Relaxed structures: F-43m ZnTe(110) on I-42d CuGaSe2(101)

4 cells of ZnTe(110) on 3 of CuGaSe2(101), with [1-11] along [1-3-1]; the film is strained by +1.7% and −2.5% in the plane and +0.0% along its normal. The learned potential PET-MAD placed the film on the substrate, for up to three pairs of terminations. DFT then relaxed up to 6 Å on each side of the interface, with the rest of the substrate held and the rest of the film rigid, and the same atoms of each slab alone.

The interface (30 Cu, 30 Ga, 60 Se, 36 Te and 36 Zn atoms), relaxed in r2SCAN+rVV10:
192
Lattice="8.3915 6.1885 0 -8.3915 6.1885 0 0 0 57.6" pbc="T T F"
Se -6.977 5.305 7.256
Se -1.382 5.305 7.256
Se 4.212 5.305 7.256
Se 1.314 2.914 8.267
Se -1.483 9.103 8.267
Se 4.111 9.103 8.267
Ga -5.987 7.027 8.444
Ga -0.393 7.027 8.444
Ga 5.201 7.027 8.444
Ga -2.809 4.657 9.04
Ga 2.785 4.657 9.04
Ga -0.012 10.845 9.04
Se -4.11 6.612 9.819
Se 1.484 6.612 9.819
Se 7.079 6.612 9.819
Cu 0.112 2.336 10.26
Cu -2.685 8.524 10.26
Cu 2.91 8.524 10.26
Se -1.396 4.105 10.957
Se 4.198 4.105 10.957
Se 1.401 10.294 10.957
Cu -5.627 5.978 11.573
Cu -0.032 5.978 11.573
Cu 5.562 5.978 11.573
Se 1.394 1.666 12.191
Se -1.404 7.855 12.191
Se 4.191 7.855 12.191
Ga -2.797 3.527 12.832
Ga 2.797 3.527 12.832
Ga 0 9.715 12.832
Se -4.217 5.39 13.456
Se 1.377 5.39 13.456
Se 6.971 5.39 13.456
Ga 0 1.065 14.08
Ga -2.797 7.253 14.08
Ga 2.797 7.253 14.08
Se -1.399 2.938 14.723
Se -4.196 9.126 14.723
Se 1.399 9.126 14.723
Cu -5.594 4.791 15.327
Cu 0 4.791 15.327
Cu 5.594 4.791 15.327
Se -6.971 6.654 15.951
Se -1.377 6.654 15.951
Se 4.217 6.654 15.951
Cu -2.797 2.329 16.575
Cu 2.797 2.329 16.575
Cu 0 8.518 16.575
Se -4.196 4.183 17.179
Se 1.399 4.183 17.179
Se -1.399 10.371 17.179
Ga -2.797 6.055 17.822
Ga 2.797 6.055 17.822
Ga 0 12.244 17.822
Se -1.42 1.73 18.446
Se -4.217 7.919 18.446
Se 1.377 7.919 18.446
Ga 0 3.593 19.07
Ga -2.797 9.782 19.07
Ga 2.797 9.782 19.07
Se -6.993 5.466 19.713
Se -1.399 5.466 19.713
Se 4.196 5.466 19.713
Cu -5.594 7.32 20.317
Cu 0 7.32 20.317
Cu 5.594 7.32 20.317
Se 1.42 2.994 20.941
Se -1.377 9.183 20.941
Se 4.217 9.183 20.941
Cu -2.797 4.858 21.565
Cu 2.797 4.858 21.565
Cu 0 11.046 21.565
Se -4.196 6.711 22.17
Se 1.399 6.711 22.17
Se 6.993 6.711 22.17
Ga 0 2.396 22.813
Ga -2.797 8.584 22.813
Ga 2.797 8.584 22.813
Se -1.42 4.259 23.436
Se 4.174 4.259 23.436
Se 1.377 10.447 23.436
Ga -5.594 6.122 24.06
Ga 0 6.122 24.06
Ga 5.594 6.122 24.06
Se 1.399 1.806 24.703
Se -1.399 7.995 24.703
Se 4.196 7.995 24.703
Cu -2.797 3.66 25.308
Cu 2.797 3.66 25.308
Cu 0 9.848 25.308
Se -4.174 5.523 25.931
Se 1.42 5.523 25.931
Se 7.014 5.523 25.931
Cu 0.009 1.193 26.576
Cu -2.759 7.353 26.567
Cu 2.857 7.35 26.605
Se -4.142 9.228 27.102
Se 1.385 9.171 27.134
Se -1.435 3.028 27.173
Ga -0.05 4.912 27.736
Ga -5.619 4.869 27.761
Ga 5.615 4.908 27.806
Se -6.995 6.755 28.435
Se -1.467 6.728 28.479
Se 4.25 6.805 28.505
Ga 2.841 2.435 28.968
Ga 0.004 8.588 29.051
Ga -2.731 2.476 29.165
Se 1.524 4.407 29.464
Se -1.263 10.583 29.62
Se -4.333 4.265 29.717
Cu 2.474 6.519 29.998
Cu -2.996 6.181 30.214
Cu -8.263 6.234 30.419
Se -4.267 8.097 30.9
Se -1.21 2.01 30.989
Se 1.074 8.004 31.129
Cu -2.915 9.929 31.119
Cu 2.125 10.114 31.075
Cu 0.275 3.733 31.309
Te -2.708 5.493 32.845
Te -7.026 5.575 32.816
Zn -0.54 6.934 33.038
Zn -0.946 0.722 33.081
Te 5.46 5.287 33.057
Zn -4.848 7.004 33.061
Te 1.264 5.064 33.192
Zn 3.297 6.601 33.372
Zn -2.763 3.965 34.988
Te 3.439 8.599 35.02
Zn 1.323 10.195 35.011
Te -0.71 8.565 35.091
Te -0.792 2.252 35.19
Te -4.931 8.461 35.229
Zn -2.872 10.04 35.226
Zn 1.33 3.747 35.397
Te -2.812 5.38 37.246
Zn -0.752 7.018 37.25
Zn 3.453 7.066 37.226
Zn -0.761 0.752 37.331
Te -7.036 5.4 37.262
Te 5.513 5.426 37.316
Te 1.361 5.465 37.347
Zn -4.911 6.926 37.334
Te -0.744 2.321 39.434
Zn -2.842 3.892 39.434
Zn 1.354 3.892 39.434
Te -4.94 8.509 39.434
Te -0.744 8.509 39.434
Te 3.452 8.509 39.434
Zn -2.842 10.081 39.434
Zn 1.354 10.081 39.434
Zn -0.744 0.798 41.585
Te -7.038 5.415 41.585
Te -2.842 5.415 41.585
Te 1.354 5.415 41.585
Te 5.549 5.415 41.585
Zn -4.94 6.986 41.585
Zn -0.744 6.986 41.585
Zn 3.451 6.986 41.585
Te -0.744 2.321 43.736
Zn -2.842 3.892 43.736
Zn 1.354 3.892 43.736
Te -4.94 8.509 43.736
Te -0.744 8.509 43.736
Te 3.452 8.509 43.736
Zn -2.842 10.081 43.736
Zn 1.354 10.081 43.736
Zn -0.743 0.788 45.854
Te -7.037 5.399 45.897
Te -2.841 5.399 45.897
Te 1.355 5.399 45.897
Te 5.551 5.399 45.897
Zn -4.939 6.976 45.854
Zn -0.743 6.976 45.854
Zn 3.453 6.976 45.854
Te -0.747 2.332 47.995
Te -4.943 8.521 47.995
Te -0.747 8.521 47.995
Te 3.449 8.521 47.995
Zn -2.844 3.914 48.109
Zn 1.352 3.914 48.109
Zn -2.844 10.103 48.109
Zn 1.352 10.103 48.109
Zn -4.946 6.522 49.615
Zn -0.75 6.522 49.615
Zn 3.445 6.522 49.615
Zn 7.641 6.522 49.615
Te -7.042 5.259 50.363
Te -2.846 5.259 50.363
Te 1.35 5.259 50.363
Te 5.545 5.259 50.363

The strained slab of F-43m ZnTe(110) alone (36 Te and 36 Zn atoms), relaxed in r2SCAN+rVV10:
72
Lattice="8.3915 6.1885 0 -8.3915 6.1885 0 0 0 30.72" pbc="T T F"
Te -7.051 5.258 6.584
Te -2.853 5.259 6.583
Te 1.342 5.256 6.58
Te 5.536 5.256 6.581
Zn -4.954 6.518 7.331
Zn -0.756 6.517 7.331
Zn 3.438 6.518 7.331
Zn 7.632 6.516 7.333
Zn -2.85 3.913 8.837
Zn 1.345 3.913 8.837
Zn -2.851 10.101 8.837
Zn 1.344 10.101 8.838
Te -0.753 2.33 8.952
Te -4.95 8.519 8.951
Te -0.754 8.518 8.951
Te 3.442 8.521 8.951
Te -7.045 5.399 11.047
Te -2.849 5.399 11.047
Te 1.346 5.399 11.047
Te 5.541 5.399 11.047
Zn -0.751 0.787 11.093
Zn -4.946 6.976 11.093
Zn -0.751 6.976 11.093
Zn 3.444 6.976 11.092
Te -0.752 2.325 13.211
Zn -2.85 3.896 13.211
Zn 1.346 3.896 13.211
Te -4.947 8.513 13.211
Te -0.752 8.513 13.211
Te 3.444 8.513 13.211
Zn -2.85 10.085 13.211
Zn 1.346 10.085 13.211
Zn -0.752 0.802 15.361
Te -7.045 5.419 15.361
Te -2.85 5.419 15.361
Te 1.346 5.419 15.361
Te 5.542 5.419 15.361
Zn -4.947 6.991 15.361
Zn -0.752 6.991 15.361
Zn 3.444 6.991 15.361
Te -0.752 2.325 17.512
Zn -2.85 3.896 17.512
Zn 1.346 3.896 17.512
Te -4.947 8.513 17.512
Te -0.752 8.513 17.512
Te 3.444 8.513 17.512
Zn -2.85 10.085 17.512
Zn 1.346 10.085 17.512
Zn -0.75 0.792 19.63
Zn -4.946 6.98 19.63
Zn -0.751 6.98 19.63
Zn 3.445 6.98 19.63
Te -7.044 5.403 19.674
Te -2.849 5.403 19.674
Te 1.347 5.403 19.674
Te 5.543 5.403 19.674
Te -0.754 2.336 21.772
Te -4.95 8.525 21.772
Te -0.754 8.525 21.772
Te 3.441 8.525 21.772
Zn -2.851 3.918 21.886
Zn 1.345 3.918 21.886
Zn -2.851 10.107 21.886
Zn 1.345 10.107 21.886
Zn -4.954 6.526 23.391
Zn -0.758 6.526 23.391
Zn 3.438 6.526 23.391
Zn 7.634 6.526 23.391
Te -7.05 5.263 24.14
Te -2.854 5.263 24.14
Te 1.342 5.263 24.14
Te 5.538 5.263 24.14

The interface (30 Cu, 30 Ga, 60 Se, 36 Te and 36 Zn atoms), relaxed in r2SCAN+rVV10:
192
Lattice="8.3915 6.1885 0 -8.3915 6.1885 0 0 0 57.6" pbc="T T F"
Se -1.78 1.667 7.264
Se -4.577 7.855 7.264
Se 1.018 7.855 7.264
Cu -0.081 0.382 7.954
Cu -2.878 6.571 7.954
Cu 2.717 6.571 7.954
Cu -0.322 2.949 8.55
Cu -3.119 9.137 8.55
Cu 2.475 9.137 8.55
Se -6.889 5.226 8.847
Se -1.294 5.226 8.847
Se 4.3 5.226 8.847
Ga -5.51 7.199 9.355
Ga 0.085 7.199 9.355
Ga 5.679 7.199 9.355
Se 1.42 2.841 10.1
Se -1.377 9.029 10.1
Se 4.217 9.029 10.1
Ga -2.793 4.752 10.697
Ga 2.802 4.752 10.697
Ga 0.004 10.941 10.697
Se -4.199 6.607 11.335
Se 1.395 6.607 11.335
Se 6.989 6.607 11.335
Cu -0.005 2.265 11.939
Cu -2.803 8.454 11.939
Cu 2.792 8.454 11.939
Se -1.377 4.126 12.562
Se 4.217 4.126 12.562
Se 1.42 10.314 12.562
Cu -5.594 5.989 13.186
Cu 0 5.989 13.186
Cu 5.594 5.989 13.186
Se 1.399 1.654 13.791
Se -1.399 7.842 13.791
Se 4.196 7.842 13.791
Ga -2.797 3.527 14.434
Ga 2.797 3.527 14.434
Ga 0 9.715 14.434
Se -4.217 5.39 15.057
Se 1.377 5.39 15.057
Se 6.971 5.39 15.057
Ga 0 1.065 15.681
Ga -2.797 7.253 15.681
Ga 2.797 7.253 15.681
Se -1.399 2.938 16.324
Se -4.196 9.126 16.324
Se 1.399 9.126 16.324
Cu -5.594 4.791 16.929
Cu 0 4.791 16.929
Cu 5.594 4.791 16.929
Se -6.971 6.654 17.553
Se -1.377 6.654 17.553
Se 4.217 6.654 17.553
Cu -2.797 2.329 18.176
Cu 2.797 2.329 18.176
Cu 0 8.518 18.176
Se -4.196 4.183 18.781
Se 1.399 4.183 18.781
Se -1.399 10.371 18.781
Ga -2.797 6.055 19.424
Ga 2.797 6.055 19.424
Ga 0 12.244 19.424
Se -1.42 1.73 20.048
Se -4.217 7.919 20.048
Se 1.377 7.919 20.048
Ga 0 3.593 20.672
Ga -2.797 9.782 20.672
Ga 2.797 9.782 20.672
Se -6.993 5.466 21.314
Se -1.399 5.466 21.314
Se 4.196 5.466 21.314
Cu -5.594 7.32 21.919
Cu 0 7.32 21.919
Cu 5.594 7.32 21.919
Se 1.42 2.994 22.543
Se -1.377 9.183 22.543
Se 4.217 9.183 22.543
Cu -2.797 4.858 23.167
Cu 2.797 4.858 23.167
Cu 0 11.046 23.167
Se -4.196 6.711 23.771
Se 1.399 6.711 23.771
Se 6.993 6.711 23.771
Ga 0 2.396 24.414
Ga -2.797 8.584 24.414
Ga 2.797 8.584 24.414
Se -1.42 4.259 25.038
Se 4.174 4.259 25.038
Se 1.377 10.447 25.038
Ga -5.594 6.122 25.662
Ga 0 6.122 25.662
Ga 5.594 6.122 25.662
Se 1.409 1.802 26.322
Se -1.372 8.026 26.283
Se 4.187 7.994 26.311
Cu -2.786 3.638 26.903
Cu 2.795 3.666 26.907
Cu 0.145 9.782 27.013
Se -4.201 5.479 27.515
Se 7.08 5.475 27.463
Se 1.468 5.571 27.502
Cu -2.911 7.425 27.991
Cu 0.033 1.128 28.182
Cu 2.81 7.439 28.21
Se -1.301 3.056 28.682
Se 4.2 3.118 28.767
Se 1.392 9.209 28.996
Ga -0.029 5.039 29.306
Ga 5.666 5.021 29.353
Ga -5.522 4.919 29.471
Se -1.589 6.763 29.83
Se 4.28 6.838 29.999
Se -6.975 6.771 30.094
Ga -2.653 2.491 30.579
Ga 2.764 2.611 30.626
Ga -0.39 8.667 30.677
Se 1.197 4.344 31.249
Se -4.033 4.367 31.321
Se -1.479 10.679 31.295
Zn -7.319 6.481 32.66
Te -1.151 1.743 32.817
Zn -2.96 6.111 32.754
Te -4.996 7.815 33.007
Te -0.729 7.498 33.123
Te 3.135 7.704 33.078
Zn 1.361 5.899 33.184
Zn 5.27 6.377 33.446
Te 1.137 10.978 34.859
Zn -1.067 3.091 35.125
Te -3.102 4.693 35.081
Zn -0.8 9.234 35.103
Zn 3.178 9.278 35.107
Zn 3.307 3.042 35.247
Te 5.423 4.544 35.224
Te 1.15 4.467 35.3
Zn -7.263 6.107 37.187
Te -0.959 1.525 37.252
Zn -2.997 6.138 37.265
Zn 1.179 6.166 37.306
Zn 5.337 6.164 37.302
Te -5.128 7.652 37.317
Te -0.909 7.734 37.276
Te 3.248 7.758 37.278
Zn -0.939 3.052 39.421
Zn 3.257 3.052 39.421
Te -3.037 4.624 39.421
Te 1.159 4.624 39.421
Te 5.355 4.624 39.421
Zn -0.939 9.241 39.421
Zn 3.257 9.241 39.421
Te 1.159 10.812 39.421
Te -0.939 1.53 41.571
Zn -7.232 6.146 41.571
Zn -3.037 6.146 41.571
Zn 1.159 6.146 41.571
Zn 5.355 6.146 41.571
Te -5.135 7.718 41.571
Te -0.939 7.718 41.571
Te 3.257 7.718 41.571
Zn -0.939 3.052 43.722
Zn 3.257 3.052 43.722
Te -3.037 4.624 43.722
Te 1.159 4.624 43.722
Te 5.355 4.624 43.722
Zn -0.939 9.241 43.722
Zn 3.257 9.241 43.722
Te 1.159 10.812 43.722
Zn -7.231 6.157 45.84
Zn -3.035 6.157 45.84
Zn 1.16 6.157 45.84
Zn 5.356 6.157 45.84
Te -0.938 1.545 45.884
Te -5.133 7.734 45.884
Te -0.938 7.734 45.884
Te 3.258 7.734 45.884
Te -3.039 4.612 47.982
Te 1.156 4.612 47.982
Te 5.352 4.612 47.982
Te 1.156 10.801 47.982
Zn -0.94 3.03 48.096
Zn 3.255 3.03 48.096
Zn -0.94 9.218 48.096
Zn 3.255 9.219 48.096
Zn -7.239 6.611 49.601
Zn -3.043 6.611 49.601
Zn 1.153 6.611 49.601
Zn 5.348 6.611 49.601
Te -0.943 1.685 50.35
Te -5.139 7.874 50.35
Te -0.943 7.874 50.35
Te 3.253 7.874 50.35
